Relaxed structures from a DFT study of Sn substituting for Ni at the Σ3 (112)[1-10] symmetric tilt grain boundary in CsCl-type NiAl

They can include metastable forms and reference structures, such as a clean host or a free molecule. Learned potentials proposed many of the starting structures, and made any amorphous part.

A slab (Al88Ni87Sn), relaxed in r2SCAN with the first 24 atoms held:
176
Lattice="8.0999 4.9602 0 -8.0999 4.9602 0 0 0 37.57" pbc="T T F"
Al -3.037 2.486 18.064
Al 1.013 2.486 18.064
Ni -7.087 4.933 18.107
Ni -3.037 4.933 18.107
Ni 1.013 4.933 18.107
Ni 5.063 4.933 18.107
Al -3.037 7.446 18.064
Al 1.013 7.446 18.064
Al -1.012 0.849 19.371
Ni -5.062 3.335 19.375
Ni -1.012 3.335 19.375
Ni 3.038 3.335 19.375
Al -5.062 5.809 19.371
Al -1.012 5.809 19.371
Al 3.038 5.809 19.371
Ni -1.012 8.295 19.375
Ni -7.087 4.955 20.629
Ni -3.037 4.955 20.629
Ni 1.013 4.955 20.629
Ni 5.063 4.955 20.629
Al -3.037 2.508 20.678
Al 1.013 2.507 20.678
Al -3.037 7.468 20.678
Al 1.013 7.468 20.678
Sn -1.017 6.01 5.052
Al -3.046 4.105 6.463
Al 1.014 4.105 6.463
Al 5.09 4.078 6.473
Al 0.98 9.039 6.473
Ni 1.003 1.563 6.639
Ni -3.008 6.541 6.589
Ni 0.977 6.542 6.588
Ni 5.066 6.523 6.639
Al -1.015 2.481 7.493
Al 3.037 2.473 7.482
Al 3.033 7.434 7.482
Ni -5.071 4.974 7.602
Ni 3.04 4.974 7.603
Ni 7.084 4.989 7.628
Al -1.015 7.459 7.597
Ni -1.016 4.958 7.669
Al 1.015 0.808 8.832
Ni -3.04 3.293 8.778
Ni 1.012 3.293 8.778
Ni 5.042 3.296 8.8
Al -3.045 5.774 8.82
Al 1.016 5.774 8.819
Al 5.056 5.768 8.832
Ni 1.03 8.256 8.8
Ni -1.013 1.67 9.938
Al -5.057 4.144 9.93
Al -1.014 4.134 9.947
Al 3.029 4.145 9.93
Ni -5.067 6.64 9.942
Ni 3.04 6.64 9.942
Al -1.014 9.096 9.94
Ni -1.014 6.626 9.976
Al -3.038 2.469 11.124
Al 1.011 2.47 11.124
Ni -7.085 4.938 11.141
Ni -3.041 4.94 11.143
Ni 1.015 4.94 11.142
Ni 5.058 4.938 11.142
Al -3.042 7.428 11.132
Al 1.015 7.428 11.132
Al -1.013 0.82 12.286
Ni -5.059 3.3 12.274
Ni -1.014 3.29 12.27
Ni 3.033 3.3 12.274
Al -5.063 5.786 12.288
Al -1.013 5.78 12.3
Al 3.037 5.786 12.289
Ni -1.013 8.251 12.276
Ni 1.011 1.66 13.473
Al -3.036 4.135 13.464
Al 1.011 4.136 13.464
Al 5.06 4.135 13.463
Ni -3.041 6.622 13.483
Ni 1.016 6.622 13.483
Ni 5.064 6.62 13.473
Al 1.014 9.095 13.463
Al -1.012 2.48 14.642
Al 3.035 2.484 14.642
Ni -5.062 4.969 14.626
Ni -1.012 4.966 14.631
Ni 3.037 4.969 14.627
Ni 7.088 4.961 14.619
Al -1.012 7.441 14.643
Al 3.041 7.444 14.641
Al 1.01 0.829 15.803
Ni -3.035 3.325 15.79
Ni 1.012 3.325 15.789
Ni 5.061 3.326 15.789
Al -3.038 5.789 15.807
Al 1.013 5.789 15.807
Al 5.064 5.789 15.803
Ni 1.015 8.286 15.788
Ni -1.012 1.652 17.02
Al -5.062 4.142 16.984
Al -1.012 4.14 16.985
Al 3.038 4.142 16.984
Ni -5.063 6.612 17.016
Ni -1.013 6.611 17.018
Ni 3.038 6.612 17.016
Al -1.012 9.102 16.982
Ni -1.012 1.669 21.73
Ni -5.06 6.626 21.722
Ni -1.012 6.629 21.723
Ni 3.036 6.626 21.721
Al -5.061 4.158 21.757
Al -1.012 4.16 21.762
Al 3.037 4.157 21.756
Al -1.012 9.12 21.756
Al 1.015 0.848 22.931
Al -3.035 5.807 22.935
Al 1.01 5.807 22.935
Al 5.061 5.808 22.931
Ni -3.036 3.344 22.962
Ni 1.012 3.344 22.962
Ni 5.064 3.345 22.952
Ni 1.012 8.305 22.952
Al -1.012 2.507 24.105
Al 3.043 2.496 24.085
Ni -5.058 4.981 24.107
Ni -1.012 4.991 24.119
Ni 3.034 4.981 24.107
Ni 7.088 4.992 24.103
Al -1.012 7.462 24.091
Al 3.033 7.456 24.085
Ni 1.021 1.686 25.262
Al -3.033 4.164 25.297
Al 1.009 4.164 25.297
Al 5.065 4.163 25.279
Ni -3.031 6.642 25.274
Ni 1.006 6.641 25.274
Ni 5.054 6.646 25.262
Al 1.01 9.123 25.279
Al -1.013 0.854 26.425
Ni -5.07 3.295 26.419
Ni 3.045 3.295 26.419
Al -5.053 5.791 26.432
Al 3.028 5.791 26.431
Ni -1.013 8.276 26.433
Ni -1.012 3.329 26.471
Al -1.013 5.808 26.458
Al -3.042 2.508 27.62
Al 1.016 2.508 27.62
Ni -7.089 5.005 27.608
Ni 5.064 5.005 27.608
Al -3.029 7.471 27.633
Al 1.003 7.471 27.633
Ni -3.026 5.005 27.656
Ni 1.001 5.006 27.655
Ni -1.013 1.687 28.75
Al -5.079 4.124 28.716
Al 3.052 4.124 28.717
Ni -5.054 6.604 28.749
Ni 3.028 6.604 28.748
Al -1.013 9.132 28.721
Al -1.013 4.177 28.85
Ni -1.013 6.638 28.815
Ni -3.068 3.307 29.927
Ni 1.04 3.307 29.928
Ni 5.061 3.322 29.981
Ni 1.01 8.282 29.982
Al 1.034 0.829 30.053
Al -3.002 5.769 30.064
Al 0.976 5.769 30.063
Al 5.039 5.789 30.053
Ni -5.029 4.874 30.903
Ni 3.002 4.874 30.903
Ni 7.086 4.992 30.912
Al -1.014 2.508 31.008
Al -1.015 7.596 31.028
Al 3.045 2.439 31.066
Al 3.027 7.399 31.066

A slab (Al88Ni87Sn), relaxed in r2SCAN with the first 24 atoms held:
176
Lattice="8.0999 4.9602 0 -8.0999 4.9602 0 0 0 37.57" pbc="T T F"
Al -3.037 2.486 18.064
Al 1.013 2.486 18.064
Ni -7.087 4.933 18.107
Ni -3.037 4.933 18.107
Ni 1.013 4.933 18.107
Ni 5.063 4.933 18.107
Al -3.037 7.446 18.064
Al 1.013 7.446 18.064
Al -1.012 0.849 19.371
Ni -5.062 3.335 19.375
Ni -1.012 3.335 19.375
Ni 3.038 3.335 19.375
Al -5.062 5.809 19.371
Al -1.012 5.809 19.371
Al 3.038 5.809 19.371
Ni -1.012 8.295 19.375
Ni -7.087 4.955 20.629
Ni -3.037 4.955 20.629
Ni 1.013 4.955 20.629
Ni 5.063 4.955 20.629
Al -3.037 2.508 20.678
Al 1.013 2.507 20.678
Al -3.037 7.468 20.678
Al 1.013 7.468 20.678
Sn 3.036 5.79 5.202
Al -3.058 4.125 6.499
Al 1.025 4.128 6.508
Al 5.047 4.128 6.507
Al 1.03 9.084 6.498
Ni 0.999 6.572 6.567
Ni 5.073 6.573 6.567
Ni 1.035 1.608 6.678
Ni -3.062 6.568 6.678
Al -1.016 2.498 7.51
Al -1.011 7.458 7.509
Al 3.037 2.49 7.564
Ni -1.003 5.005 7.607
Ni 7.075 5.006 7.606
Al 3.036 7.419 7.563
Ni -5.065 4.983 7.653
Ni -3.052 3.272 8.799
Ni 0.974 3.272 8.812
Ni 5.1 3.272 8.811
Al 1.051 5.762 8.786
Al 5.024 5.762 8.786
Ni 1.026 8.232 8.799
Al 1.003 0.794 8.851
Al -3.029 5.755 8.851
Ni -1.022 1.678 9.943
Al -1.023 4.144 9.932
Al 3.038 4.149 9.88
Ni -1.002 6.639 9.942
Al -1.002 9.105 9.933
Al -5.063 4.142 9.953
Ni -5.062 6.639 9.953
Ni 3.038 6.644 9.995
Al -3.034 2.469 11.137
Al 1.006 2.466 11.137
Ni 1.017 4.942 11.097
Ni 5.059 4.942 11.096
Al -3.03 7.426 11.136
Al 1.009 7.43 11.137
Ni -7.087 4.938 11.158
Ni -3.038 4.939 11.157
Al -1.021 0.823 12.287
Ni -5.062 3.285 12.282
Ni -1.013 3.3 12.279
Ni 3.038 3.295 12.252
Al -5.062 5.785 12.297
Al -1.003 5.784 12.287
Al 3.038 5.772 12.297
Ni -1.012 8.26 12.279
Al 1.017 4.138 13.45
Al 5.059 4.138 13.45
Ni 1.008 1.661 13.481
Al -3.035 4.134 13.47
Ni -3.032 6.621 13.481
Ni 1.016 6.62 13.484
Ni 5.06 6.62 13.485
Al 1.011 9.095 13.47
Al -1.013 2.485 14.643
Al 3.038 2.482 14.635
Ni -5.062 4.961 14.623
Ni -1.006 4.969 14.621
Ni 3.038 4.963 14.627
Ni 7.083 4.969 14.622
Al -1.011 7.444 14.643
Al 3.038 7.44 14.648
Al 1.013 0.829 15.805
Ni -3.036 3.327 15.794
Ni 1.016 3.325 15.784
Ni 5.061 3.325 15.784
Al -3.037 5.789 15.805
Al 1.013 5.789 15.806
Al 5.062 5.788 15.806
Ni 1.013 8.288 15.794
Ni -1.013 1.651 17.016
Al -5.062 4.143 16.984
Al -1.011 4.142 16.983
Al 3.038 4.14 16.984
Ni -5.062 6.613 17.018
Ni -1.012 6.611 17.016
Ni 3.038 6.611 17.018
Al -1.013 9.102 16.983
Ni -1.012 1.668 21.724
Ni -5.062 6.629 21.724
Ni -1.012 6.629 21.724
Ni 3.038 6.629 21.724
Al -5.062 4.16 21.757
Al -1.012 4.16 21.757
Al 3.038 4.16 21.758
Al -1.012 9.12 21.757
Al 1.013 0.85 22.934
Al -3.037 5.81 22.934
Al 1.013 5.81 22.933
Al 5.063 5.81 22.933
Ni -3.037 3.347 22.957
Ni 1.013 3.347 22.957
Ni 5.063 3.347 22.957
Ni 1.013 8.307 22.957
Al -1.012 2.503 24.09
Al 3.038 2.503 24.09
Ni -5.061 4.99 24.106
Ni -1.012 4.99 24.106
Ni 3.038 4.99 24.107
Ni 7.088 4.99 24.106
Al -1.012 7.463 24.09
Al 3.038 7.464 24.09
Ni 1.013 1.689 25.273
Al -3.037 4.168 25.287
Al 1.013 4.168 25.287
Al 5.063 4.168 25.287
Ni -3.037 6.649 25.273
Ni 1.013 6.649 25.272
Ni 5.063 6.649 25.272
Al 1.013 9.128 25.287
Al -1.012 0.848 26.434
Ni -5.062 3.313 26.432
Ni -1.012 3.313 26.432
Ni 3.038 3.313 26.432
Al -5.062 5.808 26.435
Al -1.012 5.808 26.434
Al 3.038 5.808 26.435
Ni -1.012 8.273 26.432
Al -3.037 2.52 27.634
Al 1.012 2.52 27.634
Ni -7.087 5.018 27.627
Ni -3.037 5.018 27.627
Ni 1.013 5.018 27.627
Ni 5.063 5.018 27.627
Al -3.037 7.481 27.635
Al 1.013 7.48 27.634
Al -5.063 4.144 28.731
Al -1.013 4.144 28.731
Al 3.037 4.144 28.731
Al -1.013 9.104 28.731
Ni -1.013 1.664 28.765
Ni -5.063 6.625 28.765
Ni -1.012 6.624 28.765
Ni 3.038 6.625 28.765
Ni -3.039 3.357 29.968
Ni 1.011 3.357 29.968
Ni 5.061 3.357 29.968
Ni 1.011 8.318 29.968
Al 1.012 0.856 30.069
Al -3.038 5.816 30.069
Al 1.012 5.816 30.069
Al 5.062 5.816 30.069
Ni -5.063 4.912 30.919
Ni -1.013 4.913 30.919
Ni 3.037 4.913 30.919
Ni 7.087 4.912 30.919
Al -1.013 2.481 31.068
Al 3.037 2.481 31.068
Al -1.013 7.441 31.068
Al 3.037 7.441 31.068

A slab (Al88Ni87Sn), relaxed in r2SCAN with the first 24 atoms held:
176
Lattice="8.0999 4.9602 0 -8.0999 4.9602 0 0 0 37.57" pbc="T T F"
Al -3.037 2.486 18.064
Al 1.013 2.486 18.064
Ni -7.087 4.933 18.107
Ni -3.037 4.933 18.107
Ni 1.013 4.933 18.107
Ni 5.063 4.933 18.107
Al -3.037 7.446 18.064
Al 1.013 7.446 18.064
Al -1.012 0.849 19.371
Ni -5.062 3.335 19.375
Ni -1.012 3.335 19.375
Ni 3.038 3.335 19.375
Al -5.062 5.809 19.371
Al -1.012 5.809 19.371
Al 3.038 5.809 19.371
Ni -1.012 8.295 19.375
Ni -7.087 4.955 20.629
Ni -3.037 4.955 20.629
Ni 1.013 4.955 20.629
Ni 5.063 4.955 20.629
Al -3.037 2.508 20.678
Al 1.013 2.507 20.678
Al -3.037 7.468 20.678
Al 1.013 7.468 20.678
Al -3.041 4.1 6.502
Al 1.009 4.1 6.502
Al 5.059 4.101 6.502
Al 1.009 9.061 6.502
Ni 1.009 1.571 6.65
Ni -3.041 6.531 6.65
Ni 1.009 6.531 6.65
Ni 5.059 6.532 6.65
Al -1.015 2.477 7.5
Al 3.035 2.477 7.5
Al -1.015 7.437 7.5
Al 3.035 7.437 7.5
Ni -5.066 4.979 7.603
Ni -1.016 4.979 7.603
Ni 3.034 4.979 7.603
Ni 7.084 4.979 7.603
Al 1.01 0.804 8.839
Ni -3.039 3.285 8.803
Ni 1.011 3.284 8.803
Ni 5.061 3.284 8.803
Al -3.04 5.765 8.838
Al 1.01 5.765 8.838
Al 5.06 5.765 8.839
Ni 1.011 8.245 8.804
Ni -1.014 1.68 9.945
Al -5.064 4.144 9.934
Al -1.014 4.144 9.934
Al 3.036 4.144 9.934
Ni -5.064 6.64 9.945
Ni -1.014 6.64 9.945
Ni 3.036 6.64 9.945
Al -1.014 9.104 9.934
Al -3.039 2.47 11.134
Al 1.011 2.47 11.134
Ni -7.088 4.941 11.143
Ni -3.038 4.941 11.143
Ni 1.012 4.941 11.143
Ni 5.061 4.941 11.143
Al -3.039 7.43 11.134
Al 1.011 7.43 11.134
Al -1.013 0.828 12.291
Ni -5.063 3.301 12.278
Ni -1.013 3.301 12.278
Ni 3.037 3.301 12.278
Al -5.063 5.788 12.291
Al -1.013 5.788 12.291
Al 3.037 5.788 12.291
Ni -1.013 8.261 12.278
Ni 1.012 1.663 13.48
Al -3.038 4.138 13.464
Al 1.012 4.138 13.464
Al 5.062 4.138 13.464
Ni -3.038 6.623 13.48
Ni 1.012 6.623 13.48
Ni 5.062 6.624 13.48
Al 1.012 9.098 13.465
Al -1.012 2.483 14.644
Al 3.038 2.483 14.644
Ni -5.062 4.966 14.626
Ni -1.012 4.967 14.627
Ni 3.038 4.966 14.627
Ni 7.088 4.967 14.628
Al -1.012 7.443 14.644
Al 3.038 7.443 14.644
Al 1.013 0.83 15.806
Ni -3.037 3.326 15.788
Ni 1.013 3.326 15.788
Ni 5.063 3.326 15.788
Al -3.037 5.79 15.806
Al 1.012 5.79 15.806
Al 5.062 5.79 15.806
Ni 1.013 8.287 15.788
Ni -1.012 1.651 17.017
Al -5.062 4.141 16.985
Al -1.012 4.141 16.985
Al 3.038 4.141 16.985
Ni -5.062 6.611 17.018
Ni -1.012 6.612 17.017
Ni 3.037 6.612 17.018
Al -1.012 9.101 16.985
Ni -1.012 1.671 21.726
Ni -5.064 6.625 21.724
Ni -1.012 6.629 21.719
Ni 3.041 6.625 21.725
Al -5.061 4.156 21.756
Al -1.012 4.158 21.756
Al 3.037 4.156 21.755
Al -1.012 9.122 21.765
Al 1.007 0.845 22.941
Al -3.037 5.805 22.93
Al 1.013 5.806 22.93
Al 5.069 5.806 22.941
Ni -3.031 3.343 22.954
Ni 1.008 3.343 22.954
Ni 5.059 3.342 22.958
Ni 1.018 8.302 22.959
Al -1.012 2.496 24.107
Al 3.032 2.493 24.09
Ni -5.059 4.978 24.1
Ni -1.012 4.985 24.103
Ni 3.036 4.978 24.099
Ni 7.088 4.976 24.138
Al -1.012 7.458 24.085
Al 3.044 7.453 24.089
Ni 1.012 1.678 25.29
Al -3.031 4.153 25.284
Al 1.007 4.153 25.284
Al 5.055 4.16 25.29
Ni -3.041 6.634 25.263
Ni 1.017 6.634 25.263
Ni 5.064 6.638 25.291
Al 1.022 9.12 25.29
Ni -5.047 3.29 26.431
Ni 3.023 3.29 26.43
Al -5.055 5.784 26.431
Al -1.012 5.804 26.427
Al 3.031 5.784 26.43
Ni -1.012 8.275 26.42
Al -1.012 0.852 26.456
Ni -1.012 3.321 26.473
Ni -7.074 5.004 27.643
Ni -3.013 4.991 27.617
Ni 0.99 4.992 27.617
Ni 5.051 5.004 27.642
Al -3.045 7.47 27.609
Al 1.021 7.47 27.609
Al -3.028 2.508 27.66
Al 1.004 2.509 27.66
Al -5.047 4.115 28.734
Al 3.023 4.115 28.734
Ni -5.057 6.597 28.744
Ni 3.034 6.597 28.744
Ni -1.012 6.67 28.715
Al -1.012 9.118 28.708
Ni -1.012 1.694 28.809
Al -1.012 4.171 28.833
Ni 5.078 3.32 29.946
Ni 0.997 8.281 29.947
Ni -3.01 3.345 30.009
Ni 0.984 3.345 30.011
Al -3.032 5.81 29.987
Al 1.007 5.81 29.986
Al 1.032 0.819 30.078
Al 5.043 5.779 30.077
Ni 7.087 4.843 30.92
Ni -5.028 4.894 30.91
Ni 3.003 4.894 30.91
Al 3.053 2.458 31.052
Al -1.012 7.44 31.059
Al 3.022 7.418 31.052
Al -1.014 2.241 31.156
Sn -1.011 4.754 31.89
